Relaxed structures from a DFT study of these cases:
- an O vacancy with added 2 H near the interface of orthorhombic Hf0.5Zr0.5O2(100) on amorphous SiO2
- an O vacancy near the interface of orthorhombic Hf0.5Zr0.5O2(100) on amorphous SiO2

They can include metastable forms and reference structures, such as a clean host or a free molecule. Learned potentials proposed many of the starting structures, and made any amorphous part.

A periodic cell (H2Hf25O173Si37Zr25, charge +1, net moment 1 μB), relaxed in r2SCAN:
262
Lattice="11.3069 0 0 0.0483 11.343 0 0 0 25.8547" pbc="T T T"
O 9.678 7.993 0.002
O 11.182 10.276 0.026
O 6.725 1.068 0.16
O 2.869 6.006 0.167
O 4.939 7.649 0.225
O 9.299 1.886 0.295
O 0.332 6.776 0.32
O 7.256 8.837 0.255
O 4.863 4.105 0.409
O 2.441 10.915 0.373
Zr 2.422 1.841 0.945
Zr 9.108 4.122 0.942
Hf 1.085 4.966 0.925
Hf 3.548 9.287 1.04
Zr 11.289 8.61 1.179
Zr 4.641 5.835 1.289
Zr 6.826 10.692 1.267
Hf 10.465 0.61 1.431
Hf 5.91 2.774 1.361
Hf 8.227 7.399 1.397
O 8.793 10.735 1.741
O 4.25 1.59 1.783
O 10.914 3.688 1.826
O 6.592 6.191 1.855
O 1.856 8.444 1.879
O 7.689 3.323 2.434
O 2.029 3.415 2.442
O 5.322 10.092 2.416
O 0.935 1.092 2.462
O 8.895 5.611 2.585
O 9.91 7.93 2.556
O 6.487 1.026 2.746
O 3.218 5.591 2.673
O 4.159 7.925 2.66
O 11.039 10.236 2.683
O 0.703 6.125 2.94
O 5.289 4.022 3.014
O 7.481 8.667 2.976
O 3.01 10.729 3.045
O 9.786 1.615 3.115
Zr 4.598 0.513 3.619
Zr 0.262 2.856 3.61
Zr 7.057 5.118 3.646
Zr 2.418 7.332 3.611
Zr 9.264 9.703 3.713
Hf 7.949 1.819 4.015
Hf 3.427 4.081 4.018
Hf 10.306 6.305 4.006
Hf 5.643 8.596 3.963
Hf 1.255 10.887 3.981
O 3.491 1.986 4.472
O 10.33 4.242 4.519
O 5.818 6.535 4.474
O 1.237 8.796 4.501
O 8.081 11.103 4.531
O 0.508 1.287 5.042
O 7.295 3.561 5.069
O 2.749 5.818 5.129
O 9.566 8.097 5.056
O 5.059 10.346 5.057
O 1.676 3.558 5.241
O 8.465 5.835 5.225
O 6.17 1.306 5.337
O 3.941 8.089 5.276
O 10.705 10.389 5.269
O 4.681 4.257 5.725
O 0.177 6.523 5.724
O 6.953 8.819 5.693
O 2.464 11.08 5.737
O 9.162 2.019 5.769
Zr 2.311 1.803 6.289
Zr 9.11 4.089 6.293
Zr 4.571 6.349 6.281
Zr 0.072 8.635 6.263
Zr 6.847 10.902 6.286
Hf 10.372 0.638 6.601
Hf 8.121 7.43 6.583
Hf 3.652 9.683 6.627
Hf 5.864 2.889 6.663
Hf 1.364 5.138 6.651
O 6.429 6.237 7.118
O 1.926 8.564 7.133
O 4.138 1.751 7.22
O 10.948 3.977 7.18
O 8.677 10.842 7.17
O 0.823 1.139 7.618
O 9.88 7.965 7.649
O 7.626 3.447 7.733
O 3.144 5.66 7.698
O 5.414 10.246 7.72
O 11.036 10.22 7.822
O 8.789 5.696 7.855
O 4.271 7.997 7.897
O 6.526 1.173 7.976
O 1.993 3.398 7.954
O 0.748 6.279 8.344
O 9.769 1.754 8.439
O 5.247 3.976 8.436
O 7.501 8.559 8.353
O 3.067 10.834 8.389
Zr 6.942 5.247 8.915
Zr 2.485 7.437 8.881
Zr 9.201 9.755 8.868
Zr 4.749 0.65 8.975
Zr 0.177 2.897 8.957
Hf 1.212 10.848 9.133
Hf 10.212 6.441 9.182
Hf 7.933 1.942 9.336
Hf 3.429 4.058 9.343
Hf 5.697 8.726 9.312
O 5.686 6.652 9.701
O 1.223 8.798 9.659
O 10.353 4.396 9.864
O 8.213 11.27 9.943
O 3.539 1.976 10.015
O 0.628 1.23 10.147
O 9.626 8.175 10.247
O 2.731 5.826 10.258
O 10.674 10.432 10.346
O 7.307 3.719 10.417
O 8.424 5.997 10.411
O 5.053 10.472 10.39
O 6.188 1.473 10.622
O 1.615 3.536 10.645
O 3.83 8.233 10.613
O 0.096 6.613 11.031
O 7.01 8.977 10.964
O 9.163 2.207 11.145
O 4.663 4.322 11.067
O 2.22 10.84 11.107
Zr 0.078 8.72 11.411
Zr 2.19 1.556 11.523
Zr 9.038 4.29 11.512
Zr 4.461 6.419 11.466
Hf 10.059 0.456 11.692
Zr 6.828 11.001 11.678
Hf 1.209 5.223 11.844
Hf 8.225 7.571 11.857
Hf 5.929 3.061 12.083
O 6.393 6.374 12.168
Hf 3.599 9.725 12.182
H 1.791 8.179 12.376
O 10.866 3.965 12.524
O 8.534 11.125 12.607
O 0.298 1.473 12.668
O 2.928 5.916 12.813
O 3.542 0.779 12.907
H 1.138 7.898 12.872
O 9.847 8.218 12.89
O 11.029 10.316 12.941
O 8.792 5.815 13.004
O 6.148 1.288 13.131
O 7.458 3.819 13.232
O 4.633 7.764 13.178
O 5.32 10.366 13.182
O 1.911 3.246 13.28
Si 0.286 2.874 13.456
O 4.51 3.327 13.537
Si 6.11 7.239 13.592
O 7.303 8.277 13.561
Si 4.892 0.506 13.807
O 0.779 5.77 13.821
O 2.635 9.698 13.931
Si 10.341 9.288 14.023
Si 7.824 5.159 14.162
Si 3.177 3.46 14.394
Si 2.256 6.078 14.354
O 6.483 6.011 14.627
O 0.302 8.691 14.826
O 11.04 2.708 14.91
Si 1.886 8.906 15.117
O 9.233 9.634 15.146
O 2.953 4.86 15.153
O 2.52 7.411 15.195
O 4.801 0.68 15.42
O 2.864 2.302 15.478
O 8.711 4.982 15.491
O 0.373 0.303 15.968
Si 11.057 1.764 16.227
Si 4.116 1.823 16.39
O 9.541 7.355 16.432
O 5.04 3.167 16.533
O 9.505 1.557 16.621
Si 9.265 8.949 16.638
O 1.883 9.611 16.585
Si 9.427 5.771 16.73
O 10.818 5.004 17.057
Si 0.623 10.493 17.116
O 0.541 2.615 17.348
O 7.487 3.082 17.294
O 10.548 9.651 17.372
O 7.854 9.163 17.454
Si 6.035 3.599 17.745
O 3.69 1.38 17.887
Si 8.676 2.173 17.864
Si 11.077 3.807 18.138
O 6.1 5.174 18.142
O 8.639 5.581 18.11
O 0.976 11.278 18.486
O 8.027 0.962 18.699
O 9.714 3.103 18.706
Si 7.118 8.924 18.916
O 5.562 2.76 19.04
Si 7.344 5.816 19.01
O 5.499 9.072 19.188
O 7.336 7.386 19.314
Si 4.268 1.845 19.355
O 0.662 4.324 19.351
O 1.287 6.9 19.69
O 7.835 9.963 19.928
Si 0.352 10.943 19.946
Si 8.476 0.077 19.973
O 10.11 11.297 19.965
O 4.742 0.534 20.142
O 0.542 9.363 20.098
O 3.298 2.652 20.39
O 7.474 5.051 20.418
Si 1.167 5.435 20.377
O 3.095 8.737 20.389
Si 1.562 8.234 20.575
Si 4.703 8.792 20.601
O 2.635 5.093 20.925
O 1.005 0.431 21.125
O 5.087 4.352 21.201
O 8.062 0.875 21.291
O 5.192 7.433 21.343
Si 3.575 3.901 21.427
Si 4.71 0.154 21.722
Si 6.59 4.604 21.693
O 0.184 5.525 21.665
O 5.073 9.925 21.704
O 1.113 7.93 22.108
O 7.233 3.245 22.259
O 3.282 0.426 22.369
Si 7.272 1.65 22.432
Si 1.706 0.648 22.549
O 5.785 1.032 22.548
O 6.504 5.758 22.832
Si 0.463 6.619 22.832
Si 5.467 7.007 22.886
O 3.386 3.666 23.027
O 1.402 2.127 23.141
O 4.09 6.665 23.652
O 10.407 6.784 23.682
O 6.173 8.206 23.746
O 1.24 10.921 23.667
O 8.111 1.398 23.798
O 1.611 6.186 23.872
Si 2.512 2.846 24.121
Si 2.826 6.931 24.66
O 3.309 1.729 24.963
O 2.655 8.464 25.156
Si 5.879 8.671 25.246
Si 7.925 1.905 25.29
Si 10.186 6.448 25.265
Si 1.138 11.103 25.253
O 1.87 3.583 25.476
O 10.678 4.794 25.513
O 7.43 3.408 25.647
O 5.205 10.098 25.63
O 0.591 1.228 25.784
O 8.637 5.903 25.816

A periodic cell (H2Hf25O173Si37Zr25, charge -1, net moment 1 μB), relaxed in r2SCAN:
262
Lattice="11.3069 0 0 0.0483 11.343 0 0 0 25.8547" pbc="T T T"
O 9.681 7.988 0.014
O 11.187 10.26 0.03
O 6.728 1.057 0.158
O 2.875 6.001 0.167
O 4.941 7.638 0.232
O 9.304 1.877 0.284
O 0.343 6.78 0.321
O 7.258 8.836 0.251
O 4.872 4.111 0.396
O 2.442 10.916 0.379
Zr 2.411 1.839 0.967
Zr 9.106 4.122 0.956
Hf 1.09 4.974 0.968
Hf 3.551 9.302 1.087
Zr 11.288 8.604 1.205
Zr 4.64 5.828 1.312
Zr 6.829 10.687 1.289
Hf 10.46 0.607 1.446
Hf 5.901 2.773 1.364
Hf 8.222 7.396 1.408
O 8.794 10.736 1.735
O 4.244 1.588 1.775
O 10.911 3.679 1.825
O 6.594 6.186 1.851
O 1.858 8.436 1.879
O 7.681 3.313 2.427
O 2.017 3.407 2.436
O 5.309 10.079 2.415
O 0.934 1.084 2.466
O 8.891 5.606 2.579
O 9.902 7.923 2.566
O 6.472 1.018 2.741
O 3.185 5.579 2.662
O 4.154 7.908 2.665
O 11.031 10.233 2.689
O 0.686 6.118 2.935
O 5.275 4.035 2.991
O 7.471 8.676 2.96
O 3.004 10.71 3.027
O 9.779 1.611 3.108
Zr 4.592 0.503 3.639
Zr 0.252 2.85 3.634
Zr 2.418 7.326 3.639
Zr 7.055 5.114 3.661
Zr 9.264 9.695 3.74
Hf 7.94 1.807 4.029
Hf 3.416 4.077 4.031
Hf 10.296 6.299 4.029
Hf 5.64 8.59 3.982
Hf 1.252 10.879 3.999
O 3.478 1.983 4.445
O 10.313 4.234 4.504
O 5.812 6.529 4.458
O 1.228 8.785 4.497
O 8.073 11.093 4.519
O 0.499 1.282 5.045
O 7.283 3.551 5.059
O 2.736 5.809 5.124
O 9.555 8.091 5.06
O 5.048 10.338 5.055
O 1.665 3.557 5.226
O 8.457 5.827 5.215
O 6.173 1.292 5.324
O 3.93 8.077 5.269
O 10.71 10.381 5.275
O 4.672 4.246 5.709
O 0.167 6.516 5.729
O 6.944 8.812 5.675
O 2.459 11.069 5.719
O 9.156 2.001 5.755
Zr 2.301 1.803 6.309
Zr 9.091 4.073 6.311
Zr 4.554 6.342 6.302
Zr 0.064 8.632 6.294
Zr 6.843 10.897 6.318
Hf 10.362 0.628 6.639
Hf 8.099 7.429 6.602
Hf 3.635 9.676 6.648
Hf 5.846 2.866 6.677
Hf 1.35 5.13 6.677
O 10.937 3.966 7.148
O 6.408 6.234 7.104
O 1.914 8.523 7.139
O 4.141 1.709 7.161
O 8.682 10.807 7.155
O 0.834 1.125 7.633
O 9.875 7.944 7.638
O 7.612 3.428 7.726
O 3.125 5.669 7.692
O 5.407 10.227 7.705
O 8.738 5.683 7.823
O 11.044 10.206 7.843
O 1.994 3.396 7.908
O 4.271 7.985 7.887
O 6.522 1.16 7.973
O 7.494 8.554 8.335
O 9.749 1.721 8.407
O 5.218 3.966 8.407
O 0.73 6.238 8.393
O 3.045 10.784 8.366
Zr 6.9 5.219 8.931
Zr 2.511 7.414 8.91
Zr 9.225 9.738 8.91
Zr 4.727 0.629 8.999
Zr 0.182 2.878 8.968
Hf 10.15 6.391 9.162
Hf 1.213 10.84 9.215
Hf 5.697 8.72 9.328
Hf 7.939 1.929 9.364
Hf 3.411 4.004 9.383
O 10.194 4.296 9.74
O 5.664 6.645 9.687
O 1.199 8.728 9.701
O 3.491 1.967 9.882
O 8.238 11.261 9.93
O 0.54 1.223 10.166
O 9.594 8.148 10.221
O 2.762 5.805 10.258
O 7.293 3.695 10.423
O 8.339 5.983 10.381
O 10.718 10.333 10.388
O 5.078 10.454 10.38
O 6.174 1.453 10.639
O 1.526 3.608 10.572
O 3.831 8.233 10.607
O 7.033 8.964 10.95
O 2.322 10.888 11.03
O 4.693 4.327 11.052
O 10.991 6.378 11.088
O 9.165 2.193 11.156
Zr 9.064 4.293 11.483
Zr 4.457 6.434 11.479
Zr 0.182 8.485 11.469
Zr 2.192 1.619 11.567
Hf 10.122 0.426 11.679
H 1.598 7.244 11.723
Zr 6.83 10.985 11.698
Hf 1.224 5.352 11.847
Hf 8.26 7.559 11.835
Hf 5.905 3.058 12.099
O 6.398 6.412 12.161
Hf 3.524 9.768 12.232
H 1.87 8.827 12.325
O 10.861 4.016 12.546
O 8.553 11.118 12.581
O 0.274 1.499 12.712
O 3.552 0.768 12.936
O 3.057 5.82 12.89
O 9.909 8.2 12.899
O 11.055 10.333 12.947
O 8.782 5.829 13
O 6.156 1.299 13.161
O 7.438 3.836 13.243
O 4.643 7.806 13.177
O 5.351 10.371 13.193
O 1.904 3.312 13.289
Si 0.287 2.916 13.448
O 7.339 8.306 13.541
O 4.533 3.379 13.604
Si 6.124 7.291 13.57
Si 4.902 0.497 13.82
O 0.824 5.927 13.795
Si 10.394 9.306 14.006
Si 7.804 5.182 14.142
O 2.796 9.848 14.13
Si 3.165 3.515 14.399
Si 2.313 6.126 14.357
O 6.489 6.064 14.623
O 0.387 8.702 14.759
O 11.085 2.764 14.933
Si 1.953 8.945 15.139
O 9.283 9.627 15.144
O 2.883 4.876 15.223
O 2.599 7.452 15.211
O 4.82 0.7 15.442
O 2.863 2.331 15.477
O 8.691 5.003 15.488
O 0.381 0.316 15.986
Si 11.085 1.79 16.217
Si 4.114 1.846 16.374
O 9.564 7.36 16.452
O 9.525 1.592 16.608
O 5.04 3.188 16.554
Si 9.275 8.952 16.629
Si 9.421 5.773 16.718
O 1.847 9.58 16.651
O 10.809 5.001 17.058
Si 0.611 10.503 17.133
O 7.493 3.092 17.311
O 0.553 2.618 17.373
O 7.851 9.158 17.44
O 10.525 9.675 17.397
Si 6.037 3.605 17.755
O 3.685 1.409 17.884
Si 8.693 2.183 17.855
Si 11.08 3.813 18.141
O 8.641 5.588 18.11
O 6.1 5.18 18.161
O 0.946 11.303 18.505
O 8.056 0.956 18.679
O 9.719 3.107 18.718
Si 7.117 8.927 18.9
Si 7.35 5.823 19.012
O 5.572 2.765 19.057
O 5.498 9.069 19.182
Si 4.265 1.859 19.348
O 7.342 7.394 19.318
O 0.654 4.343 19.359
O 1.295 6.912 19.701
O 7.824 9.971 19.915
Si 8.468 0.083 19.971
Si 0.345 10.956 19.965
O 10.098 11.29 20.023
O 4.726 0.54 20.135
O 0.55 9.376 20.106
O 3.305 2.664 20.397
O 7.48 5.065 20.427
Si 1.167 5.447 20.386
O 3.101 8.747 20.404
Si 1.567 8.246 20.587
Si 4.711 8.8 20.602
O 2.634 5.098 20.933
O 0.998 0.445 21.141
O 5.085 4.372 21.212
O 8.021 0.893 21.272
O 5.199 7.445 21.349
Si 3.575 3.908 21.441
Si 4.702 0.166 21.716
Si 6.59 4.621 21.7
O 0.184 5.541 21.673
O 5.09 9.941 21.695
O 1.107 7.944 22.115
O 7.229 3.26 22.265
O 3.273 0.415 22.367
Si 7.257 1.663 22.434
O 5.764 1.058 22.543
Si 1.702 0.656 22.567
O 6.511 5.776 22.836
Si 0.467 6.63 22.848
Si 5.466 7.021 22.898
O 3.385 3.668 23.037
O 1.404 2.139 23.146
O 4.09 6.665 23.65
O 10.412 6.788 23.693
O 1.235 10.925 23.676
O 8.099 1.397 23.792
O 6.162 8.223 23.752
O 1.624 6.197 23.868
Si 2.51 2.852 24.143
Si 2.834 6.94 24.677
O 3.304 1.725 24.965
O 2.667 8.472 25.159
Si 7.924 1.899 25.295
Si 10.192 6.446 25.283
Si 5.871 8.672 25.264
Si 1.137 11.097 25.268
O 1.869 3.586 25.491
O 10.685 4.799 25.527
O 7.432 3.402 25.64
O 5.199 10.098 25.644
O 0.587 1.222 25.785
O 8.638 5.899 25.814

A periodic cell (H2Hf25O173Si37Zr25, charge +1, net moment 1 μB), relaxed in r2SCAN:
262
Lattice="11.3069 0 0 0.0483 11.343 0 0 0 25.8547" pbc="T T T"
O 11.185 10.269 0.021
O 6.727 1.062 0.153
O 2.868 6.004 0.156
O 4.937 7.647 0.216
O 7.256 8.831 0.247
O 9.302 1.875 0.28
O 0.334 6.771 0.311
O 4.867 4.103 0.398
O 2.443 10.916 0.366
Zr 2.424 1.836 0.94
Zr 9.111 4.113 0.934
Hf 1.087 4.965 0.93
Hf 3.55 9.293 1.048
Zr 11.293 8.602 1.174
Zr 4.642 5.833 1.279
Zr 6.831 10.687 1.262
Hf 10.467 0.603 1.423
Hf 5.911 2.769 1.351
Hf 8.228 7.393 1.39
O 8.798 10.727 1.733
O 4.253 1.582 1.771
O 10.915 3.679 1.819
O 6.593 6.187 1.848
O 1.859 8.436 1.875
O 7.691 3.313 2.423
O 2.03 3.405 2.436
O 5.326 10.079 2.406
O 0.94 1.082 2.453
O 8.896 5.602 2.578
O 9.914 7.919 2.55
O 6.489 1.016 2.738
O 3.216 5.58 2.659
O 4.163 7.913 2.653
O 11.041 10.228 2.678
O 0.705 6.115 2.931
O 5.293 4.015 3.003
O 7.487 8.661 2.967
O 3.015 10.713 3.022
O 9.79 1.608 3.104
Zr 4.601 0.501 3.61
Zr 0.267 2.844 3.605
Zr 7.06 5.109 3.637
Zr 2.423 7.322 3.607
Zr 9.27 9.691 3.708
Hf 7.954 1.807 4.006
Hf 3.432 4.071 4.009
Hf 10.309 6.295 4.001
Hf 5.649 8.585 3.954
Hf 1.261 10.876 3.971
O 3.495 1.978 4.453
O 10.335 4.232 4.511
O 5.825 6.526 4.466
O 1.244 8.786 4.495
O 8.092 11.093 4.523
O 0.511 1.273 5.029
O 5.068 10.333 5.04
O 7.303 3.55 5.057
O 2.755 5.807 5.119
O 9.573 8.086 5.052
O 1.68 3.547 5.23
O 8.47 5.825 5.22
O 6.183 1.292 5.327
O 3.945 8.078 5.263
O 10.715 10.376 5.268
O 4.693 4.248 5.711
O 0.183 6.514 5.716
O 6.962 8.806 5.681
O 2.479 11.072 5.712
O 9.169 2.007 5.759
Zr 2.317 1.788 6.279
Zr 9.115 4.077 6.283
Zr 4.581 6.339 6.271
Zr 0.079 8.625 6.262
Zr 6.856 10.887 6.28
Hf 10.372 0.621 6.597
Hf 5.874 2.874 6.647
Hf 1.368 5.125 6.641
Hf 8.13 7.423 6.579
Hf 3.659 9.673 6.613
O 6.44 6.229 7.114
O 1.931 8.563 7.131
O 4.151 1.752 7.188
O 10.949 3.968 7.171
O 8.685 10.821 7.167
O 0.821 1.128 7.602
O 9.891 7.955 7.648
O 7.636 3.436 7.728
O 3.152 5.641 7.684
O 5.417 10.23 7.69
O 11.045 10.208 7.834
O 1.992 3.385 7.928
O 8.8 5.687 7.852
O 4.287 7.979 7.877
O 6.531 1.162 7.975
O 0.752 6.274 8.338
O 7.509 8.549 8.344
O 9.759 1.745 8.431
O 5.265 3.972 8.418
O 3.068 10.847 8.355
Zr 0.171 2.869 8.933
Zr 6.963 5.228 8.901
Zr 2.492 7.429 8.867
Zr 9.213 9.741 8.878
Zr 4.744 0.633 8.962
Hf 1.226 10.827 9.141
Hf 10.219 6.432 9.181
Hf 7.926 1.926 9.343
Hf 3.45 4.03 9.289
Hf 5.707 8.707 9.291
O 5.695 6.616 9.703
O 1.268 8.792 9.693
O 3.536 1.986 9.942
O 10.357 4.383 9.863
O 8.231 11.27 9.947
O 0.615 1.205 10.133
O 2.727 5.792 10.247
O 9.609 8.155 10.251
O 5.078 10.437 10.33
O 7.299 3.709 10.428
O 8.426 5.984 10.418
O 10.68 10.404 10.363
O 6.179 1.457 10.644
O 1.6 3.529 10.597
O 3.861 8.173 10.597
O 0.101 6.59 11.038
O 7.016 8.961 10.959
O 4.646 4.29 11.059
O 2.322 10.877 11.095
O 9.18 2.223 11.15
Zr 4.487 6.37 11.442
Zr 0.098 8.707 11.431
Zr 2.212 1.566 11.501
Zr 9.043 4.289 11.505
Hf 10.054 0.456 11.679
Hf 1.257 5.192 11.729
Zr 6.784 10.982 11.684
Hf 8.243 7.577 11.848
Hf 5.926 3.054 12.11
O 6.412 6.372 12.169
H 1.909 8.347 12.236
Hf 3.482 9.583 12.16
O 0.314 1.525 12.64
O 10.895 4.053 12.551
O 8.508 11.128 12.583
O 2.861 5.931 12.808
O 9.88 8.209 12.927
O 3.512 1.067 12.972
O 8.816 5.83 13.022
O 11.007 10.376 12.963
O 5.173 10.419 13.108
O 6.12 1.295 13.168
O 7.478 3.826 13.236
O 4.617 7.712 13.192
O 1.899 3.402 13.29
Si 0.304 2.911 13.435
O 7.286 8.308 13.544
O 4.561 3.506 13.583
Si 6.119 7.24 13.585
Si 4.814 0.545 13.8
O 0.77 5.977 13.934
Si 10.347 9.33 14.02
O 2.664 9.862 13.986
Si 7.834 5.164 14.163
H 0.057 6.558 14.23
Si 3.193 3.557 14.389
Si 2.36 6.216 14.36
O 6.507 6.029 14.634
O 0.339 8.675 14.755
O 11.049 2.743 14.889
Si 1.902 9.014 15.103
O 2.937 4.96 15.166
O 2.595 7.537 15.197
O 9.249 9.647 15.159
O 4.744 0.706 15.423
O 2.856 2.406 15.473
O 8.724 4.989 15.497
O 0.33 0.325 15.964
Si 11.039 1.8 16.204
Si 4.09 1.872 16.381
O 9.561 7.358 16.413
O 5.037 3.199 16.54
O 9.484 1.618 16.59
Si 9.259 8.951 16.643
O 1.84 9.655 16.594
Si 9.41 5.78 16.749
O 10.81 5.027 17.07
Si 0.586 10.534 17.13
O 0.533 2.636 17.33
O 7.48 3.125 17.315
O 10.529 9.662 17.383
O 7.844 9.137 17.451
Si 6.02 3.624 17.761
O 3.651 1.432 17.878
Si 8.669 2.203 17.857
Si 11.079 3.818 18.141
O 8.621 5.612 18.123
O 6.082 5.199 18.166
O 0.93 11.328 18.493
O 8.036 0.971 18.671
O 9.714 3.118 18.707
Si 7.098 8.927 18.916
O 5.547 2.772 19.046
Si 7.328 5.833 19.035
O 5.477 9.062 19.169
Si 4.242 1.867 19.349
O 0.673 4.326 19.348
O 7.333 7.401 19.35
O 1.269 6.907 19.679
O 7.795 9.99 19.913
Si 8.453 0.095 19.962
Si 0.329 10.959 19.955
O 10.082 11.284 19.988
O 4.71 0.543 20.12
O 0.544 9.38 20.073
O 3.283 2.673 20.394
O 7.472 5.052 20.432
Si 1.165 5.444 20.374
O 3.081 8.735 20.382
Si 1.547 8.241 20.565
Si 4.689 8.793 20.59
O 2.636 5.117 20.923
O 0.978 0.446 21.132
O 5.081 4.365 21.206
O 8.032 0.913 21.264
O 5.183 7.439 21.337
Si 3.567 3.919 21.431
Si 4.692 0.162 21.701
Si 6.582 4.615 21.708
O 0.178 5.527 21.659
O 5.064 9.935 21.68
O 1.084 7.941 22.094
O 7.217 3.257 22.283
O 3.265 0.427 22.352
Si 7.252 1.66 22.429
O 5.764 1.042 22.529
Si 1.693 0.656 22.551
O 6.498 5.776 22.836
Si 0.452 6.625 22.826
Si 5.458 7.022 22.883
O 3.374 3.681 23.028
O 1.395 2.135 23.141
O 4.082 6.676 23.645
O 10.398 6.779 23.676
O 6.162 8.225 23.735
O 1.235 10.921 23.662
O 8.096 1.384 23.786
O 1.607 6.2 23.858
Si 2.508 2.85 24.122
Si 2.82 6.939 24.658
O 3.309 1.729 24.952
O 2.649 8.47 25.157
Si 5.875 8.674 25.242
Si 1.139 11.099 25.249
Si 7.925 1.897 25.28
Si 10.186 6.441 25.262
O 1.87 3.581 25.478
O 10.681 4.79 25.509
O 7.433 3.4 25.635
O 5.204 10.1 25.629
O 0.591 1.224 25.776
O 8.637 5.895 25.81
O 9.679 7.987 25.852
